Relaxed structures from a DFT study of interstitial F at the basal ⟨a⟩ edge dislocation in Ru (P63/mmc)

They can include metastable forms and reference structures, such as a clean host or a free molecule. Learned potentials proposed many of the starting structures, and made any amorphous part.

The defect in the dipole's cell (FRu744), relaxed in PBEsol with the first 497 atoms held:
745
Lattice="41.8698 0 0 0.0729 25.5336 2.3305 0 0 9.3219" pbc="T T T"
Ru 9.901 5.577 0.554
Ru 4.471 1.298 0.74
Ru 15.733 1.311 0.733
Ru 7.262 1.406 0.698
Ru 10.095 1.443 0.69
Ru 12.938 1.419 0.696
Ru 4.173 5.471 0.749
Ru 16.022 5.474 0.738
Ru 7.103 5.578 0.681
Ru 13.245 5.621 0.669
Ru 21.319 1.009 0.784
Ru 40.768 1.008 0.784
Ru 1.676 1.15 0.764
Ru 18.534 1.159 0.763
Ru 26.981 4.971 0.786
Ru 35.134 4.976 0.785
Ru 24.264 5.072 0.781
Ru 37.849 5.077 0.781
Ru 21.541 5.201 0.775
Ru 40.57 5.202 0.775
Ru 1.43 5.335 0.768
Ru 18.815 5.339 0.767
Ru 8.628 3.496 1.405
Ru 11.547 3.532 1.365
Ru 0.19 3.17 1.537
Ru 20.036 3.173 1.536
Ru 2.963 3.311 1.514
Ru 17.249 3.324 1.504
Ru 5.788 3.47 1.456
Ru 14.428 3.473 1.461
Ru 31.063 7.032 1.546
Ru 25.691 7.139 1.548
Ru 28.376 7.061 1.546
Ru 33.751 7.065 1.547
Ru 36.436 7.144 1.549
Ru 25.809 11.398 1.529
Ru 23.187 11.537 1.545
Ru 38.963 11.541 1.546
Ru 22.799 3.031 1.552
Ru 39.3 3.033 1.553
Ru 23.013 7.254 1.551
Ru 39.115 7.257 1.551
Ru 20.35 7.39 1.56
Ru 41.782 7.389 1.557
Ru 2.553 7.53 1.575
Ru 17.712 7.539 1.58
Ru 5.15 7.698 1.622
Ru 15.136 7.723 1.636
Ru 20.576 11.691 1.563
Ru 41.578 11.687 1.561
Ru 2.316 11.837 1.58
Ru 17.971 11.848 1.583
Ru 4.92 11.984 1.602
Ru 15.368 11.998 1.605
Ru 7.533 12.089 1.621
Ru 10.146 12.115 1.636
Ru 12.755 12.094 1.623
Ru 20.738 16.004 1.55
Ru 2.19 16.139 1.56
Ru 18.112 16.15 1.561
Ru 4.835 16.262 1.568
Ru 7.493 16.35 1.574
Ru 15.468 16.273 1.569
Ru 10.153 16.38 1.577
Ru 12.812 16.356 1.575
Ru 7.663 7.888 1.708
Ru 12.62 7.874 1.74
Ru 10.159 7.818 1.769
Ru 11.422 5.6 2.842
Ru 8.68 5.588 2.918
Ru 8.665 1.425 3.028
Ru 11.523 1.447 3.008
Ru 14.332 1.374 3.049
Ru 5.598 5.536 3.048
Ru 22.711 0.936 3.125
Ru 0.287 1.079 3.105
Ru 19.927 1.083 3.104
Ru 3.072 1.224 3.084
Ru 17.135 1.235 3.081
Ru 5.876 1.366 3.051
Ru 28.34 4.937 3.118
Ru 25.622 5.018 3.114
Ru 36.492 5.023 3.114
Ru 22.904 5.135 3.109
Ru 39.209 5.138 3.109
Ru 0.062 5.268 3.103
Ru 20.179 5.269 3.102
Ru 2.804 5.402 3.094
Ru 17.424 5.408 3.087
Ru 14.637 5.551 3.055
Ru 28.409 9.181 3.082
Ru 31.069 9.156 3.08
Ru 33.728 9.185 3.083
Ru 25.753 9.265 3.088
Ru 36.386 9.271 3.089
Ru 23.11 9.389 3.096
Ru 39.031 9.393 3.096
Ru 20.483 9.535 3.108
Ru 41.662 9.532 3.106
Ru 2.405 9.682 3.123
Ru 17.877 9.694 3.126
Ru 23.251 13.691 3.074
Ru 20.646 13.848 3.094
Ru 41.514 13.845 3.095
Ru 2.259 13.991 3.11
Ru 18.035 14.002 3.112
Ru 4.883 14.128 3.126
Ru 15.413 14.139 3.127
Ru 7.516 14.218 3.138
Ru 12.781 14.225 3.141
Ru 10.149 14.255 3.145
Ru 20.871 18.149 3.099
Ru 2.106 18.274 3.105
Ru 18.208 18.285 3.106
Ru 4.784 18.389 3.108
Ru 15.529 18.399 3.109
Ru 7.47 18.469 3.11
Ru 10.157 18.503 3.111
Ru 12.845 18.476 3.11
Ru 21.185 22.365 3.122
Ru 1.918 22.499 3.104
Ru 18.419 22.509 3.104
Ru 4.67 22.621 3.091
Ru 15.664 22.633 3.09
Ru 7.418 22.709 3.08
Ru 10.166 22.745 3.076
Ru 12.916 22.717 3.08
Ru 4.992 9.849 3.151
Ru 15.295 9.866 3.158
Ru 7.577 9.971 3.202
Ru 10.145 9.992 3.228
Ru 12.716 9.982 3.209
Ru 10.095 3.496 3.707
Ru 12.965 3.523 3.729
Ru 4.374 3.387 3.818
Ru 15.847 3.402 3.819
Ru 7.219 3.535 3.766
Ru 6.004 24.78 3.836
Ru 14.339 24.794 3.835
Ru 8.776 24.852 3.818
Ru 11.563 24.857 3.816
Ru 24.178 2.965 3.89
Ru 21.42 3.101 3.875
Ru 40.679 3.101 3.876
Ru 1.574 3.241 3.858
Ru 18.645 3.248 3.851
Ru 29.719 7.038 3.877
Ru 32.407 7.041 3.877
Ru 27.032 7.095 3.877
Ru 35.094 7.098 3.878
Ru 24.351 7.192 3.88
Ru 37.776 7.198 3.88
Ru 21.679 7.32 3.885
Ru 40.451 7.322 3.884
Ru 1.236 7.458 3.894
Ru 19.028 7.463 3.896
Ru 3.858 7.61 3.922
Ru 16.419 7.627 3.931
Ru 24.496 11.463 3.868
Ru 21.881 11.614 3.884
Ru 40.271 11.614 3.884
Ru 1.012 11.762 3.901
Ru 19.273 11.769 3.903
Ru 3.618 11.914 3.922
Ru 16.671 11.926 3.925
Ru 6.225 12.043 3.942
Ru 14.065 12.057 3.946
Ru 22.046 15.927 3.871
Ru 0.873 16.07 3.886
Ru 19.427 16.079 3.886
Ru 3.511 16.205 3.895
Ru 16.792 16.215 3.895
Ru 6.163 16.311 3.901
Ru 14.141 16.321 3.902
Ru 8.823 16.374 3.906
Ru 11.482 16.376 3.906
Ru 19.677 20.339 3.882
Ru 3.369 20.455 3.876
Ru 16.955 20.466 3.876
Ru 6.086 20.557 3.871
Ru 8.803 20.618 3.868
Ru 11.521 20.618 3.868
Ru 14.239 20.567 3.871
Ru 0.451 24.524 3.873
Ru 19.899 24.53 3.872
Ru 3.228 24.663 3.855
Ru 17.116 24.674 3.852
Ru 6.408 7.809 3.983
Ru 13.884 7.835 4.021
Ru 8.841 12.116 3.961
Ru 11.449 12.112 3.962
Ru 8.9 7.882 4.086
Ru 11.399 7.853 4.086
Ru 10.269 5.571 5.209
Ru 13.051 5.58 5.301
Ru 21.319 1.009 5.445
Ru 40.768 1.008 5.445
Ru 1.677 1.151 5.426
Ru 18.533 1.158 5.423
Ru 4.471 1.296 5.399
Ru 15.732 1.314 5.398
Ru 7.263 1.408 5.362
Ru 10.099 1.441 5.35
Ru 12.938 1.415 5.354
Ru 29.699 4.918 5.45
Ru 26.981 4.971 5.446
Ru 35.133 4.976 5.447
Ru 24.264 5.072 5.442
Ru 37.85 5.078 5.442
Ru 21.542 5.2 5.436
Ru 40.57 5.203 5.437
Ru 1.424 5.335 5.429
Ru 18.805 5.34 5.428
Ru 4.2 5.466 5.408
Ru 16.055 5.485 5.403
Ru 6.974 5.611 5.356
Ru 27.08 9.217 5.416
Ru 29.738 9.161 5.411
Ru 32.398 9.161 5.412
Ru 35.058 9.222 5.416
Ru 24.429 9.324 5.422
Ru 37.711 9.328 5.423
Ru 21.794 9.461 5.431
Ru 40.349 9.462 5.431
Ru 1.101 9.605 5.444
Ru 19.177 9.613 5.447
Ru 21.949 13.77 5.415
Ru 0.951 13.918 5.433
Ru 19.341 13.926 5.434
Ru 3.57 14.062 5.449
Ru 19.542 18.219 5.433
Ru 3.444 18.335 5.437
Ru 16.87 18.346 5.438
Ru 6.126 18.435 5.439
Ru 14.188 18.442 5.44
Ru 8.813 18.493 5.441
Ru 11.502 18.498 5.441
Ru 19.799 22.439 5.442
Ru 3.295 22.563 5.428
Ru 17.041 22.574 5.428
Ru 6.044 22.671 5.416
Ru 8.793 22.734 5.408
Ru 11.54 22.739 5.406
Ru 14.29 22.681 5.415
Ru 3.703 9.761 5.466
Ru 16.585 9.782 5.469
Ru 6.28 9.925 5.505
Ru 14.003 9.938 5.516
Ru 16.725 14.076 5.45
Ru 6.198 14.183 5.463
Ru 8.833 14.246 5.474
Ru 14.098 14.19 5.466
Ru 11.465 14.251 5.474
Ru 8.864 9.995 5.552
Ru 11.425 9.997 5.553
Ru 8.654 3.524 6.037
Ru 5.778 3.46 6.131
Ru 11.563 3.492 6.06
Ru 14.411 3.491 6.104
Ru 10.173 24.868 6.145
Ru 22.8 3.03 6.213
Ru 39.301 3.033 6.214
Ru 0.189 3.17 6.199
Ru 20.034 3.174 6.195
Ru 2.968 3.313 6.171
Ru 17.253 3.323 6.17
Ru 31.063 7.032 6.207
Ru 25.691 7.139 6.209
Ru 28.375 7.061 6.207
Ru 33.75 7.065 6.208
Ru 36.436 7.144 6.209
Ru 23.013 7.254 6.212
Ru 39.115 7.258 6.212
Ru 20.35 7.39 6.219
Ru 41.782 7.389 6.219
Ru 2.556 7.528 6.234
Ru 17.717 7.541 6.242
Ru 25.809 11.4 6.19
Ru 23.187 11.538 6.206
Ru 38.963 11.541 6.207
Ru 20.576 11.691 6.224
Ru 41.578 11.687 6.222
Ru 2.316 11.837 6.241
Ru 17.971 11.849 6.244
Ru 20.739 16.005 6.21
Ru 2.19 16.139 6.221
Ru 18.112 16.15 6.222
Ru 4.835 16.262 6.229
Ru 7.493 16.349 6.235
Ru 15.468 16.273 6.23
Ru 10.152 16.38 6.238
Ru 12.812 16.356 6.235
Ru 21.04 20.27 6.215
Ru 2.01 20.394 6.209
Ru 18.316 20.404 6.209
Ru 4.727 20.509 6.204
Ru 15.597 20.52 6.204
Ru 7.445 20.594 6.2
Ru 10.162 20.626 6.198
Ru 12.879 20.6 6.2
Ru 21.291 24.456 6.213
Ru 1.84 24.595 6.194
Ru 18.507 24.604 6.193
Ru 4.617 24.726 6.174
Ru 15.727 24.736 6.174
Ru 7.388 24.823 6.159
Ru 12.949 24.831 6.153
Ru 5.148 7.696 6.282
Ru 15.139 7.734 6.302
Ru 4.92 11.984 6.263
Ru 15.369 11.998 6.266
Ru 7.533 12.088 6.28
Ru 10.145 12.115 6.297
Ru 12.755 12.094 6.286
Ru 10.139 7.82 6.431
Ru 7.669 7.877 6.381
Ru 12.633 7.89 6.387
Ru 8.727 5.606 7.514
Ru 11.46 5.591 7.553
Ru 3.073 1.223 7.745
Ru 17.135 1.237 7.741
Ru 5.872 1.363 7.715
Ru 8.673 1.441 7.674
Ru 11.529 1.432 7.689
Ru 14.325 1.382 7.705
Ru 5.578 5.539 7.727
Ru 14.614 5.551 7.693
Ru 28.409 9.181 7.743
Ru 31.068 9.156 7.74
Ru 33.728 9.184 7.744
Ru 25.753 9.266 7.749
Ru 23.251 13.691 7.735
Ru 7.418 22.709 7.742
Ru 10.167 22.744 7.737
Ru 12.915 22.716 7.74
Ru 22.712 0.935 7.785
Ru 0.286 1.079 7.766
Ru 19.926 1.083 7.765
Ru 28.34 4.937 7.779
Ru 25.622 5.018 7.775
Ru 36.492 5.023 7.775
Ru 22.904 5.135 7.77
Ru 39.209 5.138 7.77
Ru 0.06 5.268 7.764
Ru 20.178 5.269 7.763
Ru 2.807 5.401 7.752
Ru 17.427 5.41 7.752
Ru 36.386 9.271 7.75
Ru 23.109 9.389 7.757
Ru 39.031 9.393 7.757
Ru 20.483 9.535 7.768
Ru 41.662 9.532 7.768
Ru 2.405 9.682 7.783
Ru 17.878 9.694 7.788
Ru 4.992 9.846 7.812
Ru 15.296 9.871 7.82
Ru 20.646 13.849 7.755
Ru 41.515 13.844 7.756
Ru 2.259 13.991 7.771
Ru 18.035 14.002 7.772
Ru 4.883 14.127 7.786
Ru 15.413 14.14 7.789
Ru 7.516 14.219 7.8
Ru 12.781 14.225 7.801
Ru 10.149 14.255 7.806
Ru 20.871 18.149 7.758
Ru 2.105 18.275 7.767
Ru 18.207 18.285 7.767
Ru 4.785 18.389 7.769
Ru 15.53 18.399 7.77
Ru 7.469 18.47 7.771
Ru 10.158 18.503 7.772
Ru 12.845 18.476 7.771
Ru 21.182 22.366 7.782
Ru 1.919 22.499 7.765
Ru 18.419 22.508 7.765
Ru 4.671 22.622 7.751
Ru 15.664 22.633 7.752
Ru 7.572 9.978 7.861
Ru 10.147 9.992 7.889
Ru 12.711 9.979 7.872
Ru 7.233 3.523 8.403
Ru 10.09 3.501 8.373
Ru 12.978 3.547 8.415
Ru 21.419 3.101 8.536
Ru 40.678 3.101 8.538
Ru 1.576 3.241 8.517
Ru 18.647 3.249 8.515
Ru 4.365 3.387 8.488
Ru 15.836 3.402 8.469
Ru 29.719 7.039 8.538
Ru 32.407 7.04 8.538
Ru 27.032 7.094 8.539
Ru 35.094 7.1 8.539
Ru 24.351 7.193 8.541
Ru 37.776 7.197 8.541
Ru 21.679 7.32 8.545
Ru 40.451 7.322 8.545
Ru 24.496 11.464 8.529
Ru 21.881 11.613 8.545
Ru 40.271 11.614 8.545
Ru 22.045 15.927 8.533
Ru 0.873 16.071 8.547
Ru 19.428 16.078 8.547
Ru 19.678 20.338 8.543
Ru 3.37 20.455 8.537
Ru 16.956 20.466 8.537
Ru 6.086 20.557 8.532
Ru 8.803 20.615 8.529
Ru 11.521 20.622 8.529
Ru 14.238 20.566 8.532
Ru 0.45 24.524 8.534
Ru 19.899 24.531 8.533
Ru 3.229 24.663 8.515
Ru 17.116 24.675 8.513
Ru 6.003 24.781 8.498
Ru 8.778 24.85 8.479
Ru 14.338 24.793 8.495
Ru 11.565 24.858 8.479
Ru 24.178 2.964 8.551
Ru 1.237 7.458 8.554
Ru 19.03 7.463 8.559
Ru 3.858 7.607 8.583
Ru 16.42 7.631 8.595
Ru 1.012 11.762 8.562
Ru 19.273 11.769 8.564
Ru 3.618 11.912 8.583
Ru 16.671 11.928 8.587
Ru 6.224 12.047 8.604
Ru 8.841 12.112 8.62
Ru 11.449 12.118 8.625
Ru 14.064 12.053 8.607
Ru 3.511 16.204 8.556
Ru 16.792 16.216 8.557
Ru 6.163 16.312 8.562
Ru 14.141 16.32 8.564
Ru 8.823 16.373 8.567
Ru 11.483 16.377 8.567
Ru 6.411 7.811 8.66
Ru 13.888 7.837 8.66
Ru 8.905 7.877 8.739
Ru 11.405 7.865 8.753
Ru 27.08 9.218 10.076
Ru 29.738 9.159 10.072
Ru 32.398 9.162 10.073
Ru 35.058 9.221 10.077
Ru 24.429 9.323 10.083
Ru 37.71 9.328 10.084
Ru 21.794 9.461 10.093
Ru 40.349 9.461 10.092
Ru 1.102 9.605 10.105
Ru 19.177 9.613 10.107
Ru 3.701 9.763 10.126
Ru 16.581 9.779 10.133
Ru 21.949 13.771 10.076
Ru 0.951 13.918 10.094
Ru 19.341 13.926 10.095
Ru 3.57 14.063 10.11
Ru 16.725 14.075 10.112
Ru 6.198 14.181 10.124
Ru 8.833 14.248 10.134
Ru 11.465 14.249 10.136
Ru 14.098 14.192 10.126
Ru 19.542 18.219 10.095
Ru 3.444 18.335 10.098
Ru 16.87 18.346 10.099
Ru 6.126 18.434 10.101
Ru 14.188 18.444 10.101
Ru 8.813 18.495 10.102
Ru 11.502 18.497 10.102
Ru 19.8 22.439 10.104
Ru 3.295 22.563 10.089
Ru 17.041 22.575 10.089
Ru 6.044 22.671 10.077
Ru 8.793 22.735 10.068
Ru 11.541 22.739 10.069
Ru 14.289 22.68 10.076
Ru 6.283 9.923 10.167
Ru 14.004 9.938 10.177
Ru 8.863 10.001 10.21
Ru 11.424 9.991 10.218
Ru 4.617 24.724 10.837
Ru 15.725 24.739 10.833
Ru 7.392 24.823 10.816
Ru 12.953 24.833 10.817
Ru 10.167 24.869 10.807
Ru 21.041 20.27 10.877
Ru 2.01 20.394 10.87
Ru 18.316 20.404 10.87
Ru 4.728 20.509 10.865
Ru 15.597 20.52 10.865
Ru 7.445 20.593 10.861
Ru 10.162 20.626 10.859
Ru 12.88 20.6 10.861
Ru 21.292 24.456 10.874
Ru 1.84 24.595 10.855
Ru 18.506 24.604 10.854
Ru 29.668 0.623 0.798
Ru 32.43 0.636 0.793
Ru 26.876 0.747 0.799
Ru 35.226 0.753 0.79
Ru 24.094 0.877 0.795
Ru 38.002 0.883 0.786
Ru 29.7 4.902 0.782
Ru 32.414 4.91 0.781
Ru 28.437 11.301 1.529
Ru 31.074 11.271 1.525
Ru 33.711 11.299 1.53
Ru 36.342 11.408 1.539
Ru 31.072 15.488 1.499
Ru 33.662 15.538 1.514
Ru 28.51 15.562 1.52
Ru 25.931 15.688 1.542
Ru 36.23 15.707 1.532
Ru 23.345 15.848 1.545
Ru 38.823 15.851 1.544
Ru 28.312 2.804 1.563
Ru 31.051 2.759 1.56
Ru 33.793 2.807 1.556
Ru 25.557 2.908 1.558
Ru 36.546 2.915 1.553
Ru 41.433 15.996 1.552
F 31.648 20.212 2.695
Ru 31.101 17.535 3.028
Ru 33.563 17.66 3.023
Ru 31.044 0.606 3.116
Ru 28.282 0.674 3.138
Ru 33.824 0.692 3.125
Ru 25.486 0.811 3.129
Ru 36.614 0.819 3.117
Ru 39.39 0.947 3.114
Ru 31.055 4.895 3.11
Ru 33.769 4.931 3.111
Ru 28.46 13.43 3.065
Ru 31.082 13.38 3.063
Ru 33.699 13.433 3.065
Ru 25.855 13.545 3.072
Ru 36.304 13.55 3.072
Ru 38.905 13.697 3.085
Ru 28.612 17.659 3.063
Ru 26.086 17.842 3.082
Ru 36.1 17.852 3.067
Ru 23.496 18 3.095
Ru 38.691 18.006 3.088
Ru 41.324 18.139 3.098
Ru 35.526 22.113 3.116
Ru 23.914 22.235 3.13
Ru 38.32 22.237 3.109
Ru 41.057 22.367 3.107
Ru 29.445 21.964 3.169
Ru 32.819 21.991 3.154
Ru 26.703 22.107 3.159
Ru 29.793 15.49 3.841
Ru 32.378 15.501 3.84
Ru 29.685 2.772 3.893
Ru 32.416 2.778 3.888
Ru 26.938 2.85 3.891
Ru 35.17 2.86 3.884
Ru 37.926 2.977 3.882
Ru 27.12 11.344 3.862
Ru 29.754 11.274 3.86
Ru 32.394 11.281 3.861
Ru 35.029 11.352 3.868
Ru 37.654 11.475 3.875
Ru 27.219 15.609 3.863
Ru 34.949 15.622 3.859
Ru 24.638 15.768 3.875
Ru 37.525 15.78 3.87
Ru 40.126 15.925 3.88
Ru 34.476 19.906 3.909
Ru 25.063 20.065 3.913
Ru 37.121 20.082 3.876
Ru 22.375 20.198 3.896
Ru 39.842 20.198 3.882
Ru 0.67 20.328 3.88
Ru 31.12 23.943 3.898
Ru 28.256 24.117 3.911
Ru 33.987 24.121 3.889
Ru 25.45 24.255 3.895
Ru 36.787 24.261 3.879
Ru 22.671 24.394 3.888
Ru 39.564 24.393 3.877
Ru 27.794 19.934 3.961
Ru 30.338 19.688 4.151
Ru 32.283 17.649 5.301
Ru 32.429 0.638 5.448
Ru 35.227 0.757 5.448
Ru 38.003 0.884 5.445
Ru 32.413 4.905 5.441
Ru 29.771 13.399 5.401
Ru 32.39 13.395 5.395
Ru 27.154 13.471 5.395
Ru 34.999 13.496 5.402
Ru 24.553 13.617 5.407
Ru 37.603 13.625 5.409
Ru 40.208 13.77 5.422
Ru 29.844 17.549 5.402
Ru 27.349 17.741 5.384
Ru 34.806 17.778 5.39
Ru 24.796 17.926 5.423
Ru 37.377 17.935 5.407
Ru 22.186 18.07 5.429
Ru 40 18.074 5.424
Ru 0.781 18.206 5.432
Ru 36.928 22.174 5.445
Ru 39.686 22.302 5.438
Ru 0.557 22.434 5.435
Ru 29.671 0.634 5.453
Ru 26.882 0.739 5.462
Ru 24.096 0.876 5.455
Ru 31.1 21.815 5.497
Ru 28.111 22.02 5.507
Ru 34.127 22.02 5.452
Ru 25.305 22.162 5.469
Ru 22.546 22.303 5.453
Ru 28.313 2.807 6.221
Ru 31.051 2.76 6.222
Ru 33.793 2.811 6.217
Ru 25.559 2.907 6.219
Ru 36.548 2.917 6.214
Ru 28.437 11.301 6.191
Ru 31.075 11.268 6.191
Ru 33.712 11.308 6.193
Ru 36.342 11.409 6.2
Ru 28.492 15.517 6.188
Ru 31.091 15.485 6.172
Ru 33.651 15.569 6.173
Ru 25.927 15.686 6.201
Ru 36.231 15.705 6.194
Ru 23.344 15.847 6.206
Ru 38.821 15.855 6.205
Ru 41.432 15.997 6.214
Ru 35.762 20.011 6.217
Ru 23.729 20.134 6.231
Ru 38.486 20.136 6.209
Ru 41.188 20.264 6.209
Ru 29.724 23.988 6.243
Ru 32.532 24.045 6.209
Ru 26.854 24.176 6.234
Ru 35.389 24.191 6.209
Ru 24.066 24.321 6.223
Ru 38.176 24.328 6.207
Ru 40.947 24.46 6.205
Ru 33.027 19.863 6.268
Ru 26.452 20.002 6.264
Ru 29.204 19.844 6.38
Ru 28.461 13.43 7.734
Ru 31.077 13.396 7.728
Ru 33.693 13.436 7.726
Ru 25.853 13.542 7.732
Ru 36.299 13.557 7.735
Ru 38.904 13.698 7.745
Ru 28.589 17.638 7.696
Ru 31.033 17.638 7.655
Ru 33.543 17.668 7.695
Ru 26.078 17.844 7.745
Ru 36.08 17.861 7.724
Ru 38.685 18.005 7.747
Ru 31.05 0.622 7.786
Ru 28.274 0.677 7.784
Ru 33.826 0.69 7.783
Ru 25.485 0.81 7.788
Ru 36.619 0.823 7.776
Ru 39.39 0.947 7.775
Ru 31.057 4.898 7.772
Ru 33.769 4.931 7.772
Ru 23.498 18.001 7.759
Ru 41.322 18.14 7.76
Ru 32.68 21.969 7.79
Ru 26.703 22.091 7.815
Ru 35.536 22.111 7.777
Ru 23.926 22.231 7.795
Ru 38.306 22.238 7.769
Ru 41.057 22.367 7.767
Ru 29.642 21.862 7.88
Ru 26.938 2.851 8.55
Ru 35.17 2.861 8.545
Ru 37.926 2.977 8.543
Ru 27.12 11.345 8.525
Ru 29.755 11.277 8.521
Ru 32.393 11.283 8.52
Ru 35.028 11.354 8.526
Ru 37.653 11.474 8.535
Ru 29.79 15.517 8.506
Ru 32.363 15.524 8.496
Ru 27.21 15.601 8.533
Ru 34.938 15.633 8.514
Ru 24.639 15.767 8.533
Ru 37.522 15.779 8.53
Ru 40.124 15.925 8.539
Ru 34.339 19.972 8.541
Ru 37.138 20.072 8.542
Ru 39.834 20.201 8.539
Ru 0.668 20.329 8.541
Ru 28.292 24.084 8.549
Ru 33.98 24.127 8.531
Ru 36.789 24.266 8.54
Ru 22.673 24.392 8.547
Ru 39.561 24.393 8.537
Ru 29.682 2.774 8.554
Ru 32.422 2.773 8.552
Ru 27.778 19.899 8.638
Ru 25.1 20.071 8.573
Ru 22.375 20.199 8.556
Ru 31.127 24.005 8.564
Ru 25.456 24.251 8.559
Ru 31.607 19.838 8.679
Ru 32.285 17.593 10.024
Ru 29.882 17.68 9.978
Ru 34.815 17.79 10.018
Ru 29.766 13.398 10.055
Ru 32.388 13.408 10.057
Ru 27.158 13.484 10.066
Ru 35.002 13.488 10.056
Ru 24.554 13.616 10.067
Ru 37.603 13.627 10.071
Ru 40.209 13.77 10.082
Ru 27.35 17.745 10.07
Ru 24.803 17.925 10.084
Ru 37.385 17.936 10.07
Ru 22.186 18.07 10.089
Ru 40.003 18.071 10.083
Ru 0.781 18.206 10.093
Ru 31.118 21.939 10.148
Ru 28.112 22.018 10.137
Ru 34.143 22.072 10.106
Ru 25.306 22.168 10.136
Ru 36.939 22.176 10.105
Ru 22.546 22.302 10.112
Ru 39.689 22.305 10.098
Ru 0.559 22.435 10.095
Ru 33.257 19.771 10.822
Ru 26.451 20.006 10.929
Ru 35.804 20.009 10.871
Ru 23.721 20.132 10.892
Ru 38.507 20.135 10.87
Ru 41.189 20.263 10.869
Ru 29.684 24.046 10.887
Ru 32.553 24.037 10.88
Ru 26.858 24.182 10.884
Ru 35.398 24.204 10.868
Ru 24.06 24.322 10.885
Ru 38.18 24.33 10.869
Ru 40.948 24.461 10.866
Ru 29.081 19.838 11.001
